Relaxed structures: SrZrO3/SrHf0.25Ti0.75O3 on NdScO3(001)

Each layer is strained to the substrate's lattice, and an alloy is one ordered cell. In a superlattice, the layers' middles were held while the interfaces relaxed.

Bulk SrHf0.25Ti0.75O3, strained in its (001) plane, started from a⁻a⁻c⁻ tilts (SrHf0.25Ti0.75O3), relaxed in r2SCAN:
{"group": "P-1", "cell": {"a": 5.683, "b": 5.683, "c": 7.836, "alpha": 90.02, "beta": 90.13, "gamma": 90.0}, "sites": [["Hf", "1a", 0, 0, 0], ["O", "2i", 0.0013, 0.9591, 0.2587], ["O", "2i", 0.2335, 0.28, 0.0204], ["O", "2i", 0.2496, 0.7488, 0.5185], ["O", "2i", 0.2512, 0.2492, 0.481], ["O", "2i", 0.2799, 0.7663, 0.9799], ["O", "2i", 0.4971, 0.4625, 0.7477], ["Sr", "2i", 0.0057, 0.4996, 0.7428], ["Sr", "2i", 0.4959, 0.9998, 0.2573], ["Ti", "1b", 0, 0, 0.5], ["Ti", "1e", 0.5, 0.5, 0], ["Ti", "1h", 0.5, 0.5, 0.5]]}

A superlattice of the two layers (3 Hf, 72 O, 24 Sr, 8 Ti and 13 Zr atoms), relaxed in r2SCAN:
120
Lattice="5.683 0 0 0 5.683 0 0.0084 -0.0477 48.7107" pbc="T T T"
O 3.965 1.113 0.193
O 4.571 3.964 0.193
O 0.272 0.074 2.017
O 2.571 2.913 2.039
Sr 0.01 2.714 2.066
Sr 2.834 5.561 2.069
O 4.223 1.44 3.774
O 4.303 4.274 3.774
Ti 0.009 5.52 3.914
Ti 2.837 2.684 3.951
O 1.451 1.445 4.107
O 1.397 4.287 4.107
O 5.442 0.037 5.811
Sr 5.672 2.791 5.848
O 3.07 2.857 5.88
Sr 2.857 5.637 5.851
O 1.329 1.576 7.676
O 1.597 4.342 7.683
Ti 2.845 2.824 7.837
Hf 0.003 5.666 7.837
O 4.092 1.307 7.99
O 4.36 4.073 7.997
O 2.633 2.83 9.814
O 0.235 -0.007 9.864
Sr 0.006 2.795 9.854
Sr 2.843 5.629 9.852
O 4.27 1.401 11.611
O 4.261 4.238 11.606
Ti 2.846 2.815 11.755
Ti 0.005 5.657 11.755
O 1.431 1.393 11.904
O 1.422 4.23 11.899
O 5.457 5.638 13.647
Sr 2.849 0.002 13.659
Sr 0.003 2.836 13.657
O 3.06 2.801 13.697
O 1.596 1.296 15.523
O 1.334 4.064 15.509
Hf 0.009 0.004 15.687
Ti 2.841 2.855 15.677
O 4.364 1.563 15.846
O 4.094 4.33 15.835
O 2.619 2.777 17.647
Sr 2.845 0.099 17.671
Sr 0.003 2.922 17.676
O 0.249 5.577 17.715
O 4.301 1.37 19.426
O 4.234 4.212 19.434
Ti 5.686 0.14 19.62
Ti 2.848 2.982 19.585
O 1.39 1.379 19.752
O 1.467 4.214 19.767
Sr 2.86 0.093 21.476
O 3.109 2.739 21.511
Sr 5.676 2.938 21.479
O 5.428 5.583 21.521
O 1.102 1.716 23.382
O 1.754 4.558 23.38
Zr 2.833 2.805 23.612
Zr 0.024 5.647 23.626
O 3.972 1.093 23.843
O 4.568 3.935 23.841
O 0.343 0.047 25.712
Sr 5.671 2.652 25.698
O 2.515 2.89 25.709
Sr 2.869 5.492 25.698
O 3.982 1.094 27.534
O 4.559 3.936 27.535
Zr 2.852 2.804 27.806
Zr 0.004 5.646 27.811
O 1.145 1.665 28.078
O 1.712 4.507 28.078
Sr 2.827 0.119 29.899
O 3.204 2.712 29.901
Sr 0.031 2.96 29.899
O 5.336 5.554 29.902
O 1.149 1.654 31.716
O 1.71 4.495 31.716
Zr 2.85 2.794 31.997
Zr 0.008 5.635 31.997
O 3.99 1.093 32.279
O 4.551 3.934 32.279
O 0.369 0.041 34.087
Sr 5.67 2.629 34.087
O 2.489 2.882 34.087
Sr 2.871 5.471 34.087
O 3.99 1.093 35.894
O 4.551 3.934 35.894
Zr 2.85 2.794 36.176
Zr 0.008 5.635 36.176
O 1.149 1.654 36.457
O 1.71 4.495 36.457
Sr 2.828 0.117 38.265
O 3.21 2.706 38.265
Sr 0.03 2.958 38.265
O 5.331 5.547 38.265
O 1.15 1.652 40.064
O 1.708 4.493 40.064
Zr 2.85 2.793 40.346
Zr 0.009 5.635 40.346
O 3.992 1.094 40.63
O 4.549 3.936 40.63
O 0.374 0.041 42.429
Sr 5.669 2.626 42.431
O 2.484 2.883 42.427
Sr 2.872 5.468 42.43
O 3.993 1.094 44.232
O 4.549 3.936 44.232
Zr 2.847 2.792 44.508
Zr 0.011 5.633 44.509
O 1.147 1.655 44.789
O 1.711 4.496 44.79
Sr 2.828 0.112 46.605
O 3.199 2.709 46.589
Sr 0.029 2.952 46.605
O 5.346 5.553 46.597
O 1.146 1.645 48.432
O 1.701 4.496 48.432
Hf 5.676 -0.044 48.654
Zr 2.865 2.799 48.666
